Relaxed structures from a DFT study of SiHMe3 adsorbed on bare cubic TaN(100), distorted

They can include metastable forms and reference structures, such as a clean host or a free molecule. Learned potentials proposed many of the starting structures, and made any amorphous part.

A slab (C3H10N48SiTa48), relaxed in rev-vdW-DF2 with the first 32 atoms held:
110
Lattice="12.4534 0 0 0 12.4534 0 0 0 26.0936" pbc="T T F"
N 0 0 5.018
N 3.113 0 5.018
N 6.226 0 5.018
N 9.339 0 5.018
Ta 1.557 1.557 5.018
Ta 4.67 1.557 5.018
Ta 7.783 1.557 5.018
Ta 10.897 1.557 5.018
N 0 3.113 5.018
N 3.113 3.113 5.018
N 6.226 3.113 5.018
N 9.339 3.113 5.018
Ta 1.557 4.67 5.018
Ta 4.67 4.67 5.018
Ta 7.783 4.67 5.018
Ta 10.897 4.67 5.018
N 0 6.226 5.018
N 3.113 6.226 5.018
N 6.226 6.226 5.018
N 9.339 6.226 5.018
Ta 1.557 7.783 5.018
Ta 4.67 7.783 5.018
Ta 7.783 7.783 5.018
Ta 10.897 7.783 5.018
N 0 9.339 5.018
N 3.113 9.339 5.018
N 6.226 9.339 5.018
N 9.339 9.339 5.018
Ta 1.557 10.897 5.018
Ta 4.67 10.897 5.018
Ta 7.783 10.897 5.018
Ta 10.897 10.897 5.018
N 4.661 1.38 7.144
N 10.867 1.388 7.143
N 4.652 4.813 7.083
N 10.882 7.601 7.146
N 4.671 11.077 7.144
N 10.878 11.062 7.143
Ta 0.102 0.001 7.249
N 1.581 1.72 7.171
N 7.804 1.733 7.167
Ta 3.29 3.111 7.179
Ta 9.507 3.115 7.171
Ta 12.335 3.102 7.235
N 1.569 4.478 7.153
N 7.785 4.503 7.182
N 10.889 4.839 7.151
Ta 2.974 6.201 7.2
Ta 6.275 6.206 7.244
Ta 9.182 6.218 7.176
N 4.618 7.64 7.154
N 1.59 7.956 7.169
N 7.807 7.953 7.163
Ta 6.106 9.337 7.234
Ta 9.519 9.336 7.168
Ta 12.334 9.337 7.235
Ta 3.274 9.373 7.17
N 1.558 10.724 7.171
N 7.81 10.711 7.159
Ta 2.961 12.443 7.171
Ta 9.185 12.451 7.176
Ta 6.096 3.126 7.26
Ta 0.113 6.222 7.261
Ta 6.345 12.451 7.261
Ta 1.439 1.473 9.287
Ta 7.697 1.48 9.277
Ta 10.981 1.517 9.259
Ta 4.753 1.554 9.256
N 3.11 3.102 9.35
Ta 1.478 4.747 9.27
Ta 10.973 4.685 9.261
Ta 7.67 4.762 9.294
Ta 1.48 7.712 9.279
Ta 4.796 7.69 9.282
Ta 7.701 7.711 9.264
Ta 10.986 7.766 9.257
Ta 4.75 10.891 9.258
Ta 10.983 10.933 9.26
Ta 1.442 10.986 9.283
Ta 7.694 10.967 9.27
N 9.348 3.127 9.377
Ta 4.72 4.7 9.443
N 3.15 9.316 9.359
N 9.355 9.331 9.381
N 3.097 -0.001 9.451
N 3.097 6.245 9.488
N 9.34 6.222 9.464
N 9.33 12.45 9.475
N 0.024 3.116 9.607
N 6.28 3.101 9.592
N 0.029 9.339 9.608
N 6.254 9.337 9.605
N 12.423 6.226 9.765
N 6.187 12.449 9.757
N 12.419 -0.001 9.855
N 6.305 6.28 10.287
H 4.528 4.51 11.223
H 8.807 7.439 12.039
Si 6.472 6.43 12.065
H 7.565 8.731 12.069
H 8.04 4.511 12.405
C 7.814 7.719 12.429
H 4.601 8.055 12.388
H 6.345 4 12.644
H 4.039 6.376 12.631
C 7.061 4.814 12.818
C 4.871 7.07 12.809
H 7.922 7.795 13.526
H 7.201 4.937 13.905
H 4.986 7.211 13.896

A slab (C3H10N48SiTa48), relaxed in vdW-DF2 with the first 32 atoms held:
110
Lattice="12.7711 0 0 0 12.7711 0 0 0 26.7592" pbc="T T F"
N 0 0 5.146
N 3.193 0 5.146
N 6.385 0 5.146
N 9.578 0 5.146
Ta 1.596 1.596 5.146
Ta 4.789 1.596 5.146
Ta 7.981 1.596 5.146
Ta 11.175 1.596 5.146
N 0 3.193 5.146
N 3.193 3.193 5.146
N 6.385 3.193 5.146
N 9.578 3.193 5.146
Ta 1.596 4.789 5.146
Ta 4.789 4.789 5.146
Ta 7.981 4.789 5.146
Ta 11.175 4.789 5.146
N 0 6.385 5.146
N 3.193 6.385 5.146
N 6.385 6.385 5.146
N 9.578 6.385 5.146
Ta 1.596 7.981 5.146
Ta 4.789 7.981 5.146
Ta 7.981 7.981 5.146
Ta 11.175 7.981 5.146
N 0 9.578 5.146
N 3.193 9.578 5.146
N 6.385 9.578 5.146
N 9.578 9.578 5.146
Ta 1.596 11.175 5.146
Ta 4.789 11.175 5.146
Ta 7.981 11.175 5.146
Ta 11.175 11.175 5.146
N 4.738 1.393 7.325
N 1.663 1.805 7.325
Ta 9.65 3.313 7.329
N 1.644 4.62 7.322
N 4.739 4.955 7.255
Ta 9.512 6.236 7.333
N 1.66 8.187 7.333
Ta 9.658 9.713 7.329
N 1.642 11.011 7.328
N 4.74 11.346 7.33
Ta 9.509 12.627 7.334
Ta 0.191 0.035 7.406
Ta 2.956 0.017 7.38
N 11.124 1.493 7.353
N 8.033 1.679 7.361
Ta 3.444 3.184 7.389
Ta 6.197 3.172 7.426
N 7.888 4.63 7.421
N 11.27 4.942 7.376
Ta 0.185 6.417 7.407
Ta 2.958 6.397 7.384
N 4.719 7.784 7.355
N 11.119 7.878 7.354
N 8.03 8.065 7.351
Ta 6.193 9.55 7.405
Ta 3.429 9.58 7.375
N 7.892 11.003 7.386
N 11.281 11.333 7.37
Ta 12.722 3.202 7.509
Ta 6.393 6.325 7.53
Ta 12.726 9.585 7.51
Ta 6.435 12.741 7.516
Ta 7.851 1.434 9.541
Ta 1.445 1.724 9.546
Ta 11.319 1.742 9.538
Ta 1.431 4.697 9.547
Ta 4.955 7.802 9.54
Ta 7.868 7.852 9.491
Ta 11.326 8.134 9.542
Ta 1.446 11.076 9.547
Ta 4.955 1.448 9.55
N 3.183 3.203 9.57
N 9.603 3.18 9.593
Ta 11.3 4.645 9.569
Ta 7.797 4.918 9.579
N 3.166 6.381 9.604
N 9.547 6.363 9.597
Ta 1.455 8.107 9.55
N 3.197 9.574 9.578
N 9.598 9.558 9.601
Ta 11.31 11.04 9.56
Ta 4.934 11.258 9.558
Ta 7.841 11.303 9.574
N 3.186 12.765 9.591
N 9.564 12.751 9.607
Ta 4.852 4.836 9.747
N 12.738 0.015 9.793
N 6.45 3.143 9.802
N 12.724 6.403 9.792
N 6.42 9.558 9.79
N 0.013 3.198 10.287
N 0.017 9.589 10.288
N 6.375 12.748 10.298
N 6.494 6.461 10.663
H 4.668 4.635 11.527
Si 6.633 6.616 12.466
H 8.96 7.641 12.51
H 7.724 8.914 12.53
H 4.704 8.2 12.757
H 8.163 4.664 12.869
C 7.968 7.91 12.889
H 4.187 6.526 13.032
H 6.47 4.181 13.069
C 7.185 4.984 13.249
C 4.999 7.237 13.193
H 8.054 7.973 13.98
H 7.293 5.116 14.331
H 5.108 7.398 14.271
